Relaxed structures: F-43m BN(100) on I41/amd BaCu2O2(001)

10 cells of BN(100) on 2 of BaCu2O2(001), with [02-1] along [110]; the film is strained by −0.3% and −0.3% in the plane and +0.2% along its normal. The learned potential PET-MAD placed the film on the substrate, for up to three pairs of terminations. DFT then relaxed up to 6 Å on each side of the interface, with the rest of the substrate held and the rest of the film rigid, and the same atoms of each slab alone.

The interface (B80Ba16Cu32N80O32), relaxed in r2SCAN+rVV10:
240
Lattice="5.6927 5.6927 0 -5.6927 5.6927 0 0 0 48" pbc="T T F"
Cu -0.014 1.822 7.444
Ba -2.847 5.625 7.379
Ba 2.846 5.625 7.379
O -0.036 5.711 7.415
O 5.657 5.711 7.415
Cu -0.014 7.514 7.444
O -2.853 2.892 7.795
O 2.84 2.892 7.795
Cu -1.497 2.895 8.994
Cu 1.48 2.893 8.988
Cu -1.497 8.588 8.994
Cu 1.48 8.586 8.988
Ba -0.005 0.007 10.019
Ba -0.005 5.7 10.019
O -0.005 2.953 10.056
O -2.85 5.698 10.097
O 2.843 5.698 10.097
O -0.005 8.646 10.056
Cu -2.848 4.246 11.243
Cu 2.845 4.246 11.243
Cu -2.848 7.136 11.255
Cu 2.845 7.136 11.255
O -2.846 2.846 12.455
O 2.846 2.846 12.455
Ba 0 2.846 12.559
Ba 0 8.539 12.559
O 0 0 12.663
O 0 5.693 12.663
Cu -4.269 5.693 13.812
Cu -1.423 5.693 13.812
Cu 1.423 5.693 13.812
Cu 4.269 5.693 13.812
O -2.846 5.693 14.962
O 2.846 5.693 14.962
Ba -2.846 2.846 15.066
Ba 2.846 2.846 15.066
O 0 2.846 15.169
O 0 8.539 15.169
Cu 0 1.423 16.319
Cu 0 4.269 16.319
Cu 0 7.116 16.319
Cu 0 9.962 16.319
O 0 0 17.469
O 0 5.693 17.469
Ba -2.846 5.693 17.572
Ba 2.846 5.693 17.572
O -2.846 2.846 17.676
O 2.846 2.846 17.676
Cu -1.423 2.846 18.826
Cu 1.423 2.846 18.826
Cu -1.423 8.539 18.826
Cu 1.423 8.539 18.826
O 0 2.846 19.976
O 0 8.539 19.976
Ba 0 0 20.079
Ba 0 5.693 20.079
O -2.846 5.693 20.183
O 2.846 5.693 20.183
Cu 2.816 4.247 21.336
Cu -2.876 4.264 21.321
Cu 2.82 7.1 21.327
Cu -2.888 7.05 21.442
O 0.107 0.31 22.54
O 2.785 2.836 22.517
O 2.835 8.518 22.456
Ba -0.135 2.886 22.602
O -0.289 5.802 22.583
Ba 0.041 8.69 22.695
Cu -3.827 5.515 23.33
Cu 1.347 5.681 23.341
Cu 4.229 5.689 23.346
Cu -1.315 6.021 24.058
O 2.79 5.493 24.414
O 1.34 9.934 24.684
Ba 2.34 3.214 25.258
Ba 2.86 7.86 25.269
O -0.297 2.894 25.557
O -2.091 6.564 25.61
Cu -4.381 5.376 26.125
Cu -1.068 4.718 26.156
B -0.166 2.572 26.919
B -2.233 6.849 26.958
B -3.656 3.889 27.255
B 4.452 4.75 27.306
B 1 5.912 27.282
N -3.468 6.452 27.638
N -1.217 1.923 27.671
N 0.994 3.015 27.675
N -2.382 4.164 27.696
N 3.316 4.184 27.673
N -0.092 5.321 27.744
N 2.138 6.467 27.677
N -1.268 7.567 27.719
N 1.065 8.768 27.744
N -0.126 11.021 27.709
B 1.593 1.908 28.541
B -0.687 0.838 28.585
B -1.8 3.012 28.578
B 0.482 4.111 28.606
B 2.733 5.325 28.607
B -2.942 5.352 28.613
B -0.698 6.504 28.629
B 1.597 7.635 28.617
B -1.815 8.667 28.59
B 0.448 9.861 28.642
N 0.47 1.33 29.502
N -0.68 3.615 29.514
N 1.608 4.737 29.504
N -4.1 4.771 29.523
N -1.812 5.881 29.524
N 3.865 5.905 29.502
N 0.457 7.042 29.523
N -2.965 8.164 29.502
N 2.749 8.16 29.509
N -0.686 9.292 29.516
B -0.106 2.472 30.408
B -3.519 3.615 30.416
B 2.171 3.602 30.409
B -1.245 4.744 30.415
B 4.441 4.751 30.414
B -4.668 5.9 30.413
B 1.029 5.889 30.416
B -2.393 7.028 30.415
B 3.305 7.032 30.415
B -0.111 8.17 30.426
N -1.248 1.904 31.316
N 1.029 3.042 31.316
N -2.386 4.181 31.316
N 3.306 4.181 31.316
N -0.109 5.319 31.316
N -3.525 6.458 31.316
N 2.168 6.458 31.316
N -1.248 7.596 31.316
N 1.029 8.735 31.316
N -0.109 11.012 31.316
B -0.679 0.765 32.221
B 1.599 1.904 32.221
B -1.817 3.042 32.221
B 0.46 4.181 32.221
B -2.956 5.319 32.221
B 2.737 5.319 32.221
B -0.679 6.458 32.221
B 1.598 7.596 32.221
B -1.817 8.735 32.221
B 0.46 9.873 32.221
N 0.46 1.335 33.125
N -0.679 3.612 33.125
N -4.094 4.75 33.125
N 1.599 4.75 33.125
N -1.817 5.889 33.125
N 3.876 5.889 33.125
N 0.46 7.027 33.125
N -2.956 8.166 33.125
N 2.737 8.166 33.125
N -0.679 9.304 33.125
B -0.109 2.473 34.029
B -3.525 3.612 34.029
B 2.168 3.612 34.029
B -1.248 4.75 34.029
B 4.445 4.75 34.029
B -4.663 5.889 34.029
B 1.029 5.889 34.029
B -2.386 7.027 34.029
B 3.306 7.027 34.029
B -0.109 8.166 34.029
N -1.248 1.904 34.934
N 1.029 3.042 34.934
N -2.386 4.181 34.934
N 3.306 4.181 34.934
N -0.109 5.319 34.934
N -3.525 6.458 34.934
N 2.168 6.458 34.934
N -1.248 7.596 34.934
N 1.029 8.735 34.934
N -0.109 11.012 34.934
B -0.679 0.765 35.838
B 1.599 1.904 35.838
B -1.817 3.042 35.838
B 0.46 4.181 35.838
B -2.956 5.319 35.838
B 2.737 5.319 35.838
B -0.679 6.458 35.838
B 1.598 7.596 35.838
B -1.817 8.735 35.838
B 0.46 9.873 35.838
N 0.46 1.335 36.742
N -0.679 3.612 36.742
N -4.094 4.75 36.742
N 1.599 4.75 36.742
N -1.817 5.889 36.742
N 3.876 5.889 36.742
N 0.46 7.027 36.742
N -2.956 8.166 36.742
N 2.737 8.166 36.742
N -0.679 9.304 36.742
B -0.109 2.473 37.633
B -3.524 3.612 37.633
B 2.168 3.612 37.634
B -1.247 4.75 37.634
B 4.445 4.75 37.633
B -4.663 5.889 37.634
B 1.03 5.889 37.633
B -2.386 7.027 37.633
B 3.307 7.027 37.634
B -0.109 8.166 37.634
N -1.238 1.909 38.541
N 1.018 3.037 38.541
N -2.398 4.176 38.541
N 3.316 4.186 38.541
N -0.099 5.325 38.541
N -3.515 6.463 38.541
N 2.156 6.453 38.541
N -1.259 7.591 38.541
N 1.039 8.74 38.541
N -0.121 11.007 38.541
B -0.679 0.766 39.45
B 1.598 1.904 39.45
B -1.818 3.042 39.45
B 0.459 4.182 39.45
B -2.956 5.32 39.45
B 2.736 5.319 39.45
B -0.679 6.458 39.45
B 1.598 7.597 39.45
B -1.818 8.736 39.45
B 0.459 9.873 39.45
N 0.461 1.328 40.355
N -0.683 3.617 40.359
N 1.599 4.744 40.355
N -4.099 4.755 40.359
N -1.817 5.882 40.355
N 3.871 5.894 40.359
N 0.455 7.032 40.359
N -2.96 8.171 40.359
N 2.738 8.159 40.355
N -0.678 9.298 40.355
B 2.165 3.612 40.744
B -1.251 4.751 40.744
B -4.666 5.889 40.744
B 3.303 7.028 40.744
B -0.112 8.166 40.744

The interface (B80Ba16Cu32N80O32), relaxed in r2SCAN+rVV10:
240
Lattice="5.6927 5.6927 0 -5.6927 5.6927 0 0 0 48" pbc="T T F"
Cu -0.014 1.822 6.729
Ba -2.847 5.625 6.663
Ba 2.846 5.625 6.663
O -0.036 5.711 6.699
O 5.657 5.711 6.699
Cu -0.014 7.514 6.729
O -2.853 2.892 7.079
O 2.84 2.892 7.079
Cu -1.497 2.895 8.278
Cu 1.48 2.893 8.272
Cu -1.497 8.588 8.278
Cu 1.48 8.586 8.272
Ba -0.005 0.007 9.303
O -0.005 2.953 9.34
Ba -0.005 5.7 9.303
O -0.005 8.646 9.34
O -2.85 5.698 9.381
O 2.843 5.698 9.381
Cu -2.848 4.246 10.527
Cu 2.845 4.246 10.527
Cu -2.848 7.136 10.539
Cu 2.845 7.136 10.539
O -2.846 2.846 11.739
O 2.846 2.846 11.739
Ba 0 2.846 11.843
Ba 0 8.539 11.843
O 0 0 11.947
O 0 5.693 11.947
Cu -4.269 5.693 13.096
Cu -1.423 5.693 13.096
Cu 1.423 5.693 13.096
Cu 4.269 5.693 13.096
O -2.846 5.693 14.246
O 2.846 5.693 14.246
Ba -2.846 2.846 14.35
Ba 2.846 2.846 14.35
O 0 2.846 14.453
O 0 8.539 14.453
Cu 0 1.423 15.603
Cu 0 4.269 15.603
Cu 0 7.116 15.603
Cu 0 9.962 15.603
O 0 0 16.753
O 0 5.693 16.753
Ba -2.846 5.693 16.857
Ba 2.846 5.693 16.857
O -2.846 2.846 16.96
O 2.846 2.846 16.96
Cu -1.423 2.846 18.11
Cu 1.423 2.846 18.11
Cu -1.423 8.539 18.11
Cu 1.423 8.539 18.11
O 0 2.846 19.26
O 0 8.539 19.26
Ba 0 0 19.363
Ba 0 5.693 19.363
O -2.846 5.693 19.467
O 2.846 5.693 19.467
Cu -2.835 4.274 20.631
Cu -2.83 7.126 20.613
Cu 2.863 4.296 20.664
Cu 2.855 7.1 20.651
O -2.824 2.851 21.768
O -2.814 8.54 21.775
Ba 0.015 2.824 21.911
O -0.012 5.65 21.921
O -5.542 5.727 21.876
Ba 0.028 8.499 21.892
Cu 1.603 5.675 22.733
Cu 4.336 5.689 22.871
Cu -4.133 5.758 23.013
Cu -1.32 5.516 23.233
O 2.92 5.684 23.957
O -0.634 3.97 24.099
O -2.765 6.152 24.071
O 0.182 9.171 24.24
Ba 3.019 3.034 24.578
Ba 2.715 8.355 24.62
Cu 0.052 10.484 25.445
Cu -0.392 4.36 25.922
N -0.186 0.257 26.827
N 1.165 3.507 26.784
N -2.189 4.418 26.799
N 2.062 6.834 26.844
N -1.312 7.976 26.839
B -0.799 1.398 27.624
B 0.313 10.614 27.644
B -1.702 3.218 27.692
B -2.727 5.342 27.709
B -0.797 7.067 27.746
B 1.462 2.574 27.788
B 0.546 4.399 27.773
B 2.597 5.986 27.801
B 1.698 7.752 27.814
B -1.696 8.901 27.793
N -4.065 5.137 28.488
N 0.469 1.781 28.606
N 2.735 2.881 28.604
N 1.593 5.16 28.621
N -1.795 6.234 28.556
N 3.836 6.312 28.62
N 0.435 7.446 28.606
N 2.72 8.535 28.622
N -0.689 9.749 28.55
N -0.638 3.96 28.669
B -4.646 6.311 29.447
B -3.534 3.99 29.471
B 2.181 4.028 29.536
B -1.223 5.106 29.504
B 4.43 5.18 29.483
B 1.004 6.286 29.536
B -2.405 7.396 29.5
B 3.297 7.424 29.544
B -0.103 8.597 29.505
B -0.094 2.867 29.557
N -1.247 2.297 30.435
N 1.046 3.445 30.441
N -2.393 4.574 30.399
N 3.312 4.586 30.413
N -0.116 5.717 30.418
N 5.597 5.725 30.383
N -3.523 6.847 30.396
N 2.152 6.856 30.433
N -1.255 7.996 30.396
N 1.024 9.145 30.401
B -0.678 1.165 31.314
B 1.599 2.303 31.314
B -1.817 3.442 31.314
B 0.46 4.581 31.314
B -2.955 5.719 31.314
B 2.738 5.719 31.314
B -0.678 6.858 31.314
B 1.599 7.996 31.314
B -1.817 9.135 31.314
B 0.46 10.273 31.314
N 0.46 1.734 32.218
N 2.737 2.873 32.218
N -0.678 4.011 32.218
N -4.094 5.15 32.218
N 1.599 5.15 32.218
N -1.817 6.288 32.218
N 3.876 6.288 32.218
N 0.46 7.427 32.218
N 2.737 8.565 32.218
N -0.678 9.704 32.218
B -0.109 2.873 33.122
B -3.524 4.011 33.122
B 2.168 4.011 33.122
B -1.247 5.15 33.122
B 4.445 5.15 33.122
B -4.663 6.288 33.122
B 1.03 6.288 33.122
B -2.386 7.427 33.122
B 3.307 7.427 33.122
B -0.109 8.565 33.122
N -1.247 2.303 34.026
N 1.03 3.442 34.026
N -2.386 4.581 34.026
N 3.307 4.581 34.026
N -0.109 5.719 34.026
N 5.584 5.719 34.026
N -3.524 6.858 34.026
N 2.168 6.858 34.026
N -1.247 7.996 34.026
N 1.03 9.135 34.026
B -0.678 1.165 34.931
B 1.599 2.303 34.931
B -1.817 3.442 34.931
B 0.46 4.581 34.931
B -2.955 5.719 34.931
B 2.738 5.719 34.931
B -0.678 6.858 34.931
B 1.599 7.996 34.931
B -1.817 9.135 34.931
B 0.46 10.273 34.931
N 0.46 1.734 35.835
N 2.737 2.873 35.835
N -0.678 4.011 35.835
N -4.094 5.15 35.835
N 1.599 5.15 35.835
N -1.817 6.288 35.835
N 3.876 6.288 35.835
N 0.46 7.427 35.835
N 2.737 8.565 35.835
N -0.678 9.704 35.835
B -0.109 2.873 36.739
B -3.524 4.011 36.739
B 2.168 4.011 36.739
B -1.247 5.15 36.739
B 4.445 5.15 36.739
B -4.663 6.288 36.739
B 1.03 6.288 36.739
B -2.386 7.427 36.739
B 3.307 7.427 36.739
B -0.109 8.565 36.739
N -1.248 2.303 37.65
N 1.028 3.442 37.64
N -2.387 4.58 37.64
N 3.306 4.58 37.65
N -0.11 5.719 37.65
N 5.583 5.719 37.64
N -3.526 6.857 37.65
N 2.167 6.857 37.64
N -1.249 7.996 37.64
N 1.029 9.134 37.65
B -0.67 1.147 38.532
B 1.589 2.322 38.531
B -1.827 3.46 38.531
B 0.469 4.562 38.532
B -2.947 5.701 38.532
B 2.727 5.737 38.531
B -0.688 6.876 38.531
B 1.607 7.978 38.532
B -1.809 9.116 38.532
B 0.45 10.292 38.531
N 0.458 1.733 39.457
N 2.736 2.873 39.457
N -0.68 4.011 39.457
N -4.096 5.15 39.457
N 1.596 5.149 39.457
N -1.819 6.287 39.457
N 3.874 6.288 39.457
N 0.459 7.427 39.457
N 2.735 8.564 39.457
N -0.681 9.703 39.457
B -0.365 2.745 40.284
B -3.78 3.884 40.284
B 2.417 4.137 40.284
B 4.19 5.023 40.284
B -0.998 5.276 40.284
B 0.774 6.161 40.284
B -4.414 6.414 40.284
B -2.642 7.3 40.284
B 3.556 7.553 40.284
B 0.14 8.691 40.284
N -1.252 2.305 41.241
N 3.302 4.582 41.241
N -0.113 5.721 41.241
N -3.529 6.859 41.241
N 1.025 9.136 41.241
